Relaxed structures from a DFT study of V on Ru's site at the prismatic ⟨a⟩ edge dislocation in Ru (P63/mmc)

They can include metastable forms and reference structures, such as a clean host or a free molecule. Learned potentials proposed many of the starting structures, and made any amorphous part.

The defect in the dipole's cell (Ru647V), relaxed in PBEsol with the first 424 atoms held:
648
Lattice="36.5623 0 0 1.2785 27.9945 0 0 0 8.4954" pbc="T T T"
Ru 33.139 1.44 0.001
Ru 16.396 1.511 0.001
Ru 13.59 1.647 0.001
Ru 35.95 1.571 0.001
Ru 2.203 1.706 0.001
Ru 5.069 1.844 0.001
Ru 10.767 1.772 0.001
Ru 7.897 1.909 0.001
Ru 20.654 3.629 0.001
Ru 28.887 3.576 0.001
Ru 17.89 3.741 0.001
Ru 31.65 3.666 0.001
Ru 34.426 3.784 0.001
Ru 0.657 3.914 0.001
Ru 15.121 3.865 0.001
Ru 12.313 3.998 0.001
Ru 3.474 4.056 0.001
Ru 9.509 4.143 0.001
Ru 6.395 4.243 0.001
Ru 22.066 5.915 0.001
Ru 24.777 5.869 0.001
Ru 27.488 5.876 0.001
Ru 30.207 5.932 0.001
Ru 19.352 6 0.001
Ru 32.933 6.026 0.001
Ru 16.627 6.112 0.001
Ru 35.669 6.143 0.001
Ru 13.882 6.231 0.001
Ru 1.887 6.271 0.001
Ru 4.671 6.44 0
Ru 8.126 6.424 0.002
Ru 11.076 6.373 0.001
Ru 23.445 8.224 0.001
Ru 26.122 8.202 0.002
Ru 28.802 8.229 0.001
Ru 20.774 8.295 0.001
Ru 31.477 8.304 0.001
Ru 18.115 8.397 0.001
Ru 34.137 8.417 0.001
Ru 15.479 8.521 0.001
Ru 36.764 8.554 0.001
Ru 2.775 8.739 0.001
Ru 12.884 8.674 0.001
Ru 5.314 8.927 0
Ru 10.343 8.872 0.001
Ru 7.816 8.973 0
Ru 24.787 10.545 0.002
Ru 27.44 10.544 0.001
Ru 22.142 10.601 0.001
Ru 30.089 10.6 0.002
Ru 19.509 10.702 0.001
Ru 32.725 10.705 0.001
Ru 16.89 10.828 0.001
Ru 35.343 10.842 0.001
Ru 1.378 11.002 0.001
Ru 14.286 10.968 0.001
Ru 11.699 11.111 0
Ru 3.963 11.15 0
Ru 9.12 11.232 0
Ru 6.54 11.268 0
Ru 18.256 13.143 0.001
Ru 33.964 13.14 0.001
Ru 15.657 13.281 0.001
Ru 36.562 13.297 0.001
Ru 2.6 13.446 0.001
Ru 13.059 13.422 0.001
Ru 10.453 13.534 0
Ru 5.211 13.555 0
Ru 7.834 13.588 0
Ru 17.01 15.596 0.001
Ru 35.2 15.591 0.001
Ru 1.245 15.732 0.001
Ru 14.404 15.726 0.001
Ru 3.868 15.844 0.001
Ru 11.784 15.834 0.001
Ru 6.508 15.903 0
Ru 9.151 15.898 0
Ru 15.769 18.034 0.001
Ru 36.43 18.025 0.001
Ru 2.503 18.141 0.001
Ru 13.133 18.141 0.001
Ru 5.159 18.216 0.001
Ru 7.822 18.243 0
Ru 10.483 18.217 0.001
Ru 1.092 20.422 0.001
Ru 14.523 20.439 0.001
Ru 3.776 20.514 0.001
Ru 11.845 20.524 0.001
Ru 6.469 20.566 0.001
Ru 9.158 20.57 0.001
Ru 2.343 22.786 0.001
Ru 13.249 22.813 0.001
Ru 5.077 22.868 0.001
Ru 7.804 22.904 0.001
Ru 10.526 22.884 0.001
Ru 37.432 25.022 0.001
Ru 3.651 25.136 0.001
Ru 14.694 25.067 0.001
Ru 6.417 25.216 0.001
Ru 9.171 25.229 0.001
Ru 11.925 25.176 0.001
Ru 35.924 27.229 0.001
Ru 16.175 27.292 0.001
Ru 2.173 27.36 0.001
Ru 13.38 27.418 0.001
Ru 4.981 27.483 0.001
Ru 10.567 27.534 0.001
Ru 7.786 27.562 0.001
Ru 14.957 0.839 2.125
Ru 34.579 0.771 2.125
Ru 0.827 0.902 2.125
Ru 3.659 1.037 2.125
Ru 12.157 0.965 2.125
Ru 6.496 1.134 2.125
Ru 9.307 1.102 2.125
Ru 19.245 2.928 2.125
Ru 30.288 2.863 2.125
Ru 16.472 3.05 2.125
Ru 33.07 2.978 2.125
Ru 35.86 3.106 2.125
Ru 2.108 3.243 2.125
Ru 13.678 3.187 2.125
Ru 10.872 3.315 2.124
Ru 4.968 3.399 2.125
Ru 7.934 3.515 2.124
Ru 23.413 5.112 2.125
Ru 26.134 5.093 2.125
Ru 28.861 5.13 2.125
Ru 20.689 5.183 2.125
Ru 31.595 5.213 2.125
Ru 17.957 5.288 2.125
Ru 34.339 5.323 2.125
Ru 0.541 5.446 2.125
Ru 15.217 5.404 2.125
Ru 12.43 5.527 2.125
Ru 3.346 5.568 2.125
Ru 6.318 5.638 2.125
Ru 9.603 5.611 2.124
Ru 24.779 7.427 2.125
Ru 27.469 7.432 2.125
Ru 22.092 7.472 2.125
Ru 30.161 7.484 2.125
Ru 19.414 7.556 2.125
Ru 32.845 7.577 2.125
Ru 16.748 7.666 2.125
Ru 35.508 7.695 2.125
Ru 1.57 7.84 2.125
Ru 14.112 7.795 2.125
Ru 4.108 8.04 2.125
Ru 6.596 8.019 2.122
Ru 11.534 7.96 2.124
Ru 9.025 8.075 2.125
Ru 23.453 9.779 2.125
Ru 26.115 9.755 2.125
Ru 28.778 9.782 2.125
Ru 20.803 9.855 2.125
Ru 31.433 9.858 2.125
Ru 18.169 9.961 2.125
Ru 34.069 9.974 2.125
Ru 15.552 10.085 2.125
Ru 36.681 10.11 2.125
Ru 12.957 10.219 2.124
Ru 2.706 10.267 2.124
Ru 5.28 10.43 2.124
Ru 10.38 10.374 2.124
Ru 7.823 10.495 2.124
Ru 19.533 12.269 2.125
Ru 32.691 12.267 2.125
Ru 16.926 12.399 2.125
Ru 35.298 12.409 2.125
Ru 14.328 12.541 2.125
Ru 1.331 12.571 2.125
Ru 3.927 12.704 2.124
Ru 11.735 12.678 2.124
Ru 6.529 12.803 2.124
Ru 9.135 12.777 2.124
Ru 15.679 14.852 2.125
Ru 36.534 14.86 2.125
Ru 2.579 14.997 2.124
Ru 13.073 14.981 2.124
Ru 5.198 15.096 2.124
Ru 7.83 15.126 2.124
Ru 10.457 15.081 2.124
Ru 1.212 17.295 2.125
Ru 14.427 17.294 2.125
Ru 3.847 17.399 2.124
Ru 11.796 17.395 2.124
Ru 6.497 17.454 2.124
Ru 9.149 17.451 2.124
Ru 36.362 19.583 2.125
Ru 2.46 19.695 2.125
Ru 13.163 19.7 2.124
Ru 5.136 19.769 2.124
Ru 7.815 19.795 2.124
Ru 10.493 19.772 2.124
Ru 1.005 21.973 2.125
Ru 14.585 21.995 2.125
Ru 3.73 22.066 2.125
Ru 6.45 22.121 2.124
Ru 9.16 22.127 2.124
Ru 11.872 22.081 2.124
Ru 2.289 24.333 2.125
Ru 5.052 24.422 2.124
Ru 10.537 24.442 2.125
Ru 13.284 24.367 2.125
Ru 7.796 24.463 2.124
Ru 14.748 26.611 2.125
Ru 37.363 26.559 2.125
Ru 3.606 26.682 2.125
Ru 11.949 26.733 2.125
Ru 6.4 26.777 2.125
Ru 9.174 26.795 2.124
Ru 33.139 1.44 4.249
Ru 16.396 1.511 4.249
Ru 13.59 1.647 4.249
Ru 35.95 1.571 4.249
Ru 2.203 1.706 4.249
Ru 5.069 1.844 4.248
Ru 10.767 1.772 4.249
Ru 7.897 1.909 4.248
Ru 20.654 3.629 4.249
Ru 28.887 3.576 4.249
Ru 17.89 3.741 4.249
Ru 31.65 3.666 4.249
Ru 34.426 3.784 4.249
Ru 0.657 3.914 4.249
Ru 15.121 3.864 4.249
Ru 12.313 3.998 4.249
Ru 3.474 4.056 4.248
Ru 9.509 4.143 4.249
Ru 6.395 4.243 4.249
Ru 22.066 5.915 4.249
Ru 24.777 5.869 4.249
Ru 27.488 5.876 4.249
Ru 30.207 5.932 4.249
Ru 19.352 6 4.249
Ru 32.933 6.026 4.249
Ru 16.627 6.112 4.249
Ru 35.669 6.143 4.249
Ru 13.882 6.231 4.248
Ru 1.887 6.271 4.248
Ru 4.671 6.439 4.248
Ru 8.126 6.424 4.25
Ru 11.076 6.373 4.249
Ru 23.445 8.224 4.249
Ru 26.122 8.202 4.249
Ru 28.802 8.229 4.249
Ru 20.774 8.295 4.249
Ru 31.477 8.304 4.249
Ru 18.115 8.397 4.249
Ru 34.137 8.417 4.249
Ru 15.479 8.521 4.249
Ru 36.764 8.554 4.249
Ru 2.775 8.739 4.248
Ru 12.884 8.674 4.248
Ru 5.314 8.927 4.248
Ru 10.343 8.872 4.249
Ru 7.816 8.973 4.247
Ru 24.787 10.545 4.249
Ru 27.44 10.544 4.249
Ru 22.142 10.601 4.249
Ru 30.089 10.6 4.249
Ru 19.509 10.702 4.249
Ru 32.725 10.705 4.249
Ru 16.89 10.828 4.249
Ru 35.343 10.842 4.249
Ru 1.378 11.002 4.248
Ru 14.286 10.968 4.249
Ru 11.699 11.111 4.248
Ru 3.963 11.15 4.248
Ru 9.12 11.232 4.248
Ru 6.54 11.268 4.248
Ru 18.256 13.143 4.249
Ru 33.964 13.14 4.249
Ru 15.657 13.281 4.249
Ru 36.562 13.297 4.249
Ru 2.6 13.446 4.248
Ru 13.059 13.422 4.248
Ru 10.453 13.534 4.248
Ru 5.211 13.555 4.248
Ru 7.834 13.588 4.248
Ru 17.01 15.596 4.249
Ru 35.2 15.591 4.249
Ru 1.245 15.732 4.248
Ru 14.404 15.726 4.248
Ru 3.868 15.844 4.248
Ru 11.784 15.834 4.248
Ru 6.508 15.903 4.248
Ru 9.151 15.898 4.248
Ru 15.769 18.034 4.249
Ru 36.43 18.025 4.249
Ru 2.503 18.141 4.248
Ru 13.133 18.141 4.248
Ru 5.159 18.216 4.248
Ru 7.822 18.243 4.248
Ru 10.483 18.217 4.248
Ru 1.092 20.422 4.249
Ru 14.523 20.439 4.248
Ru 3.776 20.514 4.248
Ru 11.845 20.524 4.248
Ru 6.469 20.566 4.248
Ru 9.158 20.57 4.248
Ru 2.343 22.786 4.249
Ru 13.249 22.813 4.248
Ru 5.077 22.868 4.248
Ru 7.804 22.904 4.248
Ru 10.526 22.884 4.248
Ru 37.432 25.022 4.249
Ru 3.651 25.136 4.249
Ru 14.694 25.067 4.249
Ru 6.417 25.216 4.248
Ru 9.171 25.229 4.248
Ru 11.925 25.176 4.248
Ru 35.924 27.229 4.249
Ru 16.175 27.292 4.249
Ru 2.173 27.36 4.249
Ru 13.38 27.418 4.249
Ru 4.981 27.483 4.249
Ru 10.567 27.534 4.248
Ru 7.786 27.562 4.248
Ru 14.957 0.839 6.372
Ru 34.579 0.771 6.373
Ru 0.827 0.902 6.372
Ru 3.659 1.037 6.372
Ru 12.157 0.965 6.373
Ru 6.496 1.134 6.372
Ru 9.307 1.102 6.372
Ru 19.245 2.928 6.373
Ru 30.288 2.863 6.373
Ru 16.472 3.05 6.373
Ru 33.07 2.978 6.373
Ru 35.86 3.106 6.372
Ru 2.108 3.243 6.372
Ru 13.678 3.187 6.373
Ru 10.872 3.315 6.372
Ru 4.968 3.399 6.372
Ru 7.934 3.515 6.372
Ru 23.413 5.112 6.373
Ru 26.134 5.093 6.373
Ru 28.861 5.13 6.373
Ru 20.689 5.183 6.373
Ru 31.595 5.213 6.373
Ru 17.957 5.288 6.373
Ru 34.339 5.323 6.372
Ru 0.541 5.446 6.372
Ru 15.217 5.404 6.373
Ru 12.43 5.527 6.373
Ru 3.346 5.568 6.373
Ru 6.318 5.638 6.373
Ru 9.602 5.611 6.372
Ru 24.779 7.427 6.373
Ru 27.469 7.432 6.373
Ru 22.092 7.472 6.373
Ru 30.161 7.484 6.373
Ru 19.414 7.556 6.373
Ru 32.845 7.577 6.372
Ru 16.748 7.666 6.373
Ru 35.508 7.695 6.373
Ru 1.57 7.84 6.373
Ru 14.112 7.795 6.372
Ru 4.108 8.04 6.372
Ru 6.596 8.019 6.37
Ru 11.534 7.96 6.372
Ru 9.025 8.075 6.372
Ru 23.453 9.779 6.373
Ru 26.115 9.755 6.373
Ru 28.778 9.782 6.373
Ru 20.803 9.855 6.373
Ru 31.433 9.858 6.373
Ru 18.169 9.961 6.373
Ru 34.069 9.974 6.373
Ru 15.552 10.085 6.372
Ru 36.681 10.11 6.372
Ru 12.957 10.219 6.372
Ru 2.706 10.267 6.372
Ru 5.28 10.43 6.371
Ru 10.38 10.374 6.372
Ru 7.823 10.495 6.371
Ru 19.533 12.269 6.373
Ru 32.691 12.267 6.373
Ru 16.926 12.399 6.372
Ru 35.298 12.409 6.372
Ru 14.328 12.541 6.372
Ru 1.331 12.571 6.372
Ru 3.927 12.704 6.372
Ru 11.735 12.678 6.372
Ru 6.529 12.803 6.371
Ru 9.135 12.777 6.371
Ru 15.679 14.852 6.372
Ru 36.534 14.86 6.372
Ru 2.579 14.997 6.372
Ru 13.073 14.981 6.372
Ru 5.198 15.096 6.371
Ru 7.83 15.126 6.372
Ru 10.457 15.081 6.371
Ru 1.212 17.295 6.372
Ru 14.427 17.294 6.372
Ru 3.847 17.399 6.372
Ru 11.796 17.395 6.372
Ru 6.497 17.454 6.372
Ru 9.149 17.451 6.372
Ru 36.362 19.583 6.372
Ru 2.46 19.695 6.372
Ru 13.163 19.7 6.372
Ru 5.136 19.769 6.372
Ru 7.815 19.795 6.372
Ru 10.493 19.772 6.372
Ru 1.005 21.973 6.372
Ru 14.585 21.995 6.372
Ru 3.73 22.066 6.372
Ru 6.45 22.121 6.372
Ru 9.16 22.127 6.372
Ru 11.872 22.081 6.372
Ru 2.289 24.333 6.372
Ru 5.052 24.422 6.372
Ru 10.537 24.442 6.372
Ru 13.284 24.367 6.372
Ru 7.796 24.463 6.372
Ru 14.748 26.611 6.372
Ru 37.363 26.559 6.372
Ru 3.606 26.682 6.372
Ru 11.949 26.733 6.372
Ru 6.4 26.777 6.372
Ru 9.174 26.795 6.372
Ru 24.767 1.197 0.001
Ru 27.539 1.218 0.002
Ru 21.993 1.256 0.002
Ru 30.333 1.317 0.001
Ru 19.195 1.382 0.001
Ru 26.141 3.532 0.001
Ru 23.402 3.551 0.001
Ru 23.479 12.916 0.001
Ru 26.106 12.872 0.001
Ru 28.738 12.905 0.001
Ru 20.864 13.015 0.001
Ru 31.356 13.004 0.001
Ru 24.801 15.221 0.002
Ru 27.405 15.2 0.002
Ru 22.2 15.318 0.001
Ru 30.009 15.298 0.001
Ru 32.604 15.43 0.001
Ru 19.608 15.451 0.001
Ru 28.653 17.574 0
Ru 31.229 17.737 0.001
Ru 20.976 17.773 0.001
Ru 18.383 17.909 0.001
Ru 33.816 17.889 0.001
Ru 24.903 19.932 0.026
Ru 22.393 20.031 0.002
Ru 27.331 19.98 0.006
Ru 19.82 20.199 0.004
Ru 32.366 20.163 0.001
Ru 17.187 20.328 0.001
Ru 34.992 20.304 0.001
Ru 27.68 22.339 0.001
Ru 30.61 22.432 0.001
Ru 21.496 22.469 0.003
Ru 18.715 22.59 0.002
Ru 33.41 22.554 0.002
Ru 15.979 22.708 0.001
Ru 36.164 22.677 0.002
Ru 28.992 24.607 0.005
Ru 20.259 24.807 0.001
Ru 31.839 24.758 0.001
Ru 17.466 24.946 0.001
Ru 34.647 24.896 0.002
Ru 24.639 26.879 0
Ru 27.442 26.854 -0.001
Ru 21.783 27.024 0.002
Ru 30.291 26.964 0.004
Ru 33.116 27.099 0.001
Ru 18.981 27.157 0.002
Ru 26.152 0.428 2.125
Ru 23.376 0.452 2.125
Ru 28.96 0.516 2.125
Ru 20.563 0.573 2.125
Ru 31.767 0.64 2.125
Ru 17.765 0.704 2.125
Ru 22.016 2.816 2.125
Ru 24.768 2.764 2.125
Ru 27.521 2.78 2.125
Ru 24.786 12.099 2.125
Ru 27.43 12.096 2.125
Ru 22.152 12.162 2.125
Ru 30.068 12.156 2.125
Ru 26.102 14.411 2.126
Ru 28.725 14.446 2.126
Ru 23.483 14.461 2.125
Ru 20.876 14.571 2.125
Ru 31.335 14.554 2.125
Ru 18.278 14.713 2.125
Ru 33.935 14.704 2.125
Ru 27.394 16.735 2.125
Ru 24.813 16.765 2.125
Ru 22.236 16.882 2.125
Ru 29.97 16.852 2.126
Ru 19.648 17.024 2.125
Ru 32.557 16.998 2.125
Ru 17.046 17.166 2.125
Ru 35.155 17.158 2.125
Ru 26.12 19.023 2.126
Ru 23.585 19.115 2.125
Ru 28.62 19.069 2.126
Ru 21.046 19.318 2.125
Ru 31.158 19.269 2.125
Ru 33.734 19.446 2.125
Ru 18.453 19.471 2.125
Ru 15.821 19.597 2.125
Ru 29.317 21.545 2.126
Ru 22.834 21.608 2.125
Ru 25.82 21.576 2.123
Ru 32.065 21.734 2.126
Ru 20.05 21.765 2.125
Ru 17.306 21.882 2.125
Ru 34.838 21.855 2.125
Ru 27.567 23.747 2.124
Ru 24.429 23.835 2.125
Ru 30.473 23.946 2.126
Ru 21.627 23.996 2.125
Ru 18.815 24.131 2.125
Ru 33.291 24.087 2.125
Ru 36.078 24.216 2.125
Ru 16.048 24.255 2.125
Ru 26.044 26.069 2.125
Ru 23.179 26.215 2.125
Ru 28.875 26.156 2.125
Ru 20.349 26.346 2.125
Ru 31.744 26.294 2.125
Ru 34.555 26.431 2.125
Ru 17.543 26.485 2.125
Ru 24.767 1.197 4.249
Ru 27.539 1.218 4.248
Ru 21.993 1.256 4.248
Ru 30.334 1.317 4.249
Ru 19.195 1.382 4.25
Ru 26.141 3.532 4.249
Ru 23.402 3.551 4.249
Ru 23.479 12.916 4.25
Ru 26.106 12.872 4.249
Ru 20.864 13.015 4.25
Ru 31.356 13.004 4.25
Ru 24.801 15.221 4.249
Ru 27.405 15.2 4.249
Ru 22.2 15.318 4.249
Ru 30.009 15.298 4.249
Ru 32.604 15.43 4.249
Ru 19.608 15.451 4.249
Ru 31.229 17.737 4.249
Ru 20.976 17.773 4.25
Ru 18.383 17.908 4.25
Ru 33.816 17.889 4.249
Ru 24.903 19.933 4.225
Ru 22.392 20.031 4.249
Ru 27.331 19.98 4.246
Ru 19.82 20.199 4.247
Ru 32.366 20.163 4.249
Ru 17.187 20.328 4.249
Ru 34.992 20.304 4.249
Ru 27.679 22.339 4.248
Ru 30.61 22.432 4.249
Ru 21.496 22.47 4.247
Ru 18.715 22.59 4.248
Ru 33.41 22.554 4.249
Ru 15.979 22.708 4.249
Ru 36.164 22.677 4.249
Ru 28.991 24.607 4.246
Ru 20.259 24.807 4.248
Ru 31.839 24.758 4.249
Ru 17.466 24.946 4.248
Ru 34.647 24.896 4.249
Ru 21.783 27.024 4.248
Ru 30.291 26.964 4.246
Ru 33.116 27.099 4.249
Ru 18.981 27.157 4.248
Ru 28.738 12.905 4.25
Ru 26.109 17.507 4.254
Ru 23.554 17.619 4.252
Ru 28.653 17.574 4.252
Ru 29.825 19.96 4.252
Ru 24.324 22.352 4.259
Ru 26.022 24.445 4.253
Ru 23.069 24.673 4.252
Ru 24.639 26.879 4.251
Ru 27.442 26.854 4.251
Ru 26.151 0.43 6.373
Ru 23.378 0.453 6.373
Ru 28.958 0.513 6.373
Ru 20.566 0.568 6.373
Ru 31.768 0.64 6.373
Ru 17.765 0.703 6.372
Ru 22.015 2.816 6.373
Ru 24.769 2.764 6.373
Ru 27.522 2.78 6.373
Ru 24.786 12.1 6.373
Ru 27.429 12.097 6.373
Ru 22.152 12.162 6.373
Ru 30.068 12.156 6.373
Ru 26.102 14.412 6.373
Ru 23.485 14.465 6.373
Ru 28.723 14.451 6.373
Ru 20.877 14.573 6.373
Ru 31.334 14.555 6.373
Ru 18.279 14.713 6.373
Ru 33.935 14.704 6.373
Ru 27.393 16.739 6.373
Ru 24.813 16.766 6.373
Ru 22.236 16.888 6.373
Ru 29.97 16.857 6.373
Ru 19.647 17.023 6.373
Ru 32.557 16.998 6.373
Ru 17.046 17.166 6.373
Ru 35.155 17.157 6.373
Ru 23.595 19.134 6.372
Ru 26.102 19.078 6.373
Ru 28.608 19.084 6.373
Ru 21.048 19.321 6.373
Ru 31.155 19.269 6.373
Ru 33.733 19.446 6.373
Ru 18.455 19.473 6.373
Ru 15.821 19.597 6.372
Ru 22.783 21.597 6.372
V 25.94 21.626 6.374
Ru 29.322 21.554 6.374
Ru 32.07 21.734 6.373
Ru 20.049 21.768 6.373
Ru 17.305 21.882 6.373
Ru 34.838 21.855 6.373
Ru 24.45 23.809 6.373
Ru 27.589 23.754 6.372
Ru 30.469 23.948 6.373
Ru 21.626 23.996 6.373
Ru 18.814 24.13 6.372
Ru 33.293 24.088 6.373
Ru 36.077 24.216 6.373
Ru 16.049 24.255 6.373
Ru 26.041 26.063 6.373
Ru 23.177 26.216 6.373
Ru 28.889 26.163 6.373
Ru 20.346 26.348 6.373
Ru 31.742 26.296 6.373
Ru 34.556 26.43 6.373
Ru 17.543 26.485 6.372
Ru 26.109 17.507 8.493
Ru 23.554 17.619 8.494
Ru 29.825 19.961 8.494
Ru 24.322 22.352 8.489
Ru 26.022 24.445 8.494
Ru 23.07 24.673 8.494
